Relaxed structures from a DFT study of the aqueous cleavage of the In-P bond of In(OH)2(H2O)-PH2 (a cluster model of InP) by OH⁻; 3 further explicit waters, hydrolysis

They can include metastable forms and fragments. Learned potentials proposed many of the starting structures.

The reactants' complex (13 H, 1 In, 7 O and 1 P atoms, charge -1, singlet), relaxed in B3LYP-D4 in a continuum of water:
22
pbc="F F F"
O 0.165 -1.449 0.036
In -1.541 -0.287 -0.463
O -1.559 1.226 1.01
O -0.703 0.829 -2.043
P -3.7 -1.526 -0.865
O 2.426 -0.716 -1.332
O 0.965 1.902 1.569
O 1.673 -0.762 2.124
O 1.56 1.975 -1.169
H -0.066 -2.39 0.024
H -2.052 0.933 1.791
H 0.696 1.62 -1.524
H -1.364 1.44 -2.401
H -3.792 -1.969 0.484
H -3.041 -2.706 -1.31
H 1.62 -1.067 -0.876
H 1.337 1.029 1.826
H 0.001 1.691 1.406
H 2.581 -0.977 1.864
H 1.108 -1.067 1.356
H 2.274 0.254 -1.312
H 1.411 2.016 -0.195

The products' complex (13 H, 1 In, 7 O and 1 P atoms, charge -1, singlet), relaxed in B3LYP-D4 in a continuum of water:
22
pbc="F F F"
O 0.382 2.46 -1.237
In -0.237 1.423 0.462
O 1.42 0.448 1.269
O -0.985 2.647 1.96
P -1.28 -2.048 2.395
O -1.649 0.111 -0.328
O 1.659 -1.885 -0.137
O 1.223 0.884 -3.194
O -0.214 -1.278 -2.164
H 1.02 3.15 -0.999
H 1.229 0.219 2.192
H -1.853 2.984 1.692
H 0.287 -0.561 -2.616
H -1.973 -2.593 3.508
H -0.289 -1.39 3.169
H 0.927 1.52 -2.477
H 1.59 -1.052 0.398
H 1.02 -1.744 -0.872
H 0.864 1.246 -4.018
H -0.5 -3.208 2.149
H -1.847 -0.544 0.364
H -0.794 -0.789 -1.518

An intermediate (13 H, 1 In, 7 O and 1 P atoms, charge -1, singlet), relaxed in B3LYP-D4 in a continuum of water:
22
pbc="F F F"
O 1.693 1.998 1.969
In 0.518 0.775 0.755
O 0.1 1.403 -1.203
O -1.381 1.473 1.43
P 2.998 -0.39 -0.378
O 0.293 -1.247 1.292
O -1.845 -0.287 -1.997
O -0.256 -2.441 -1.093
O -3.297 0.018 0.371
H 2.627 1.748 1.908
H 0.885 1.344 -1.768
H -2.593 0.594 0.813
H -1.42 1.444 2.397
H 3.095 -1.797 -0.449
H 3.373 -0.096 -1.709
H -0.037 -2.055 -0.204
H -1.119 0.36 -1.776
H -2.451 -0.214 -1.224
H -0.838 -1.756 -1.492
H 4.245 -0.134 0.237
H -0.513 -1.326 1.825
H -4.079 0.585 0.296

An intermediate (13 H, 1 In, 7 O and 1 P atoms, charge -1, singlet), relaxed in B3LYP-D4 in a continuum of water:
22
pbc="F F F"
O 1.591 2.122 -2.071
In 0.591 0.561 -1.183
O -1.481 0.554 -1.237
O 1.163 -1.307 -1.856
P -0.036 3.398 1.492
O 1.17 0.567 0.915
O -2.51 -0.903 0.742
O -0.117 -1.516 1.943
O 1.074 -3.146 0.073
H 1.472 2.901 -1.504
H -1.798 1.458 -1.084
H 2.049 -1.266 -2.246
H 0.687 -0.176 1.397
H 0.735 4.008 0.454
H -1.164 3.19 0.64
H 0.786 1.47 1.252
H -2.151 -0.368 -0.026
H -2.959 -1.66 0.337
H -1.018 -1.353 1.567
H 0.283 -2.18 1.329
H 0.517 -3.869 -0.252
H 1.115 -2.486 -0.68
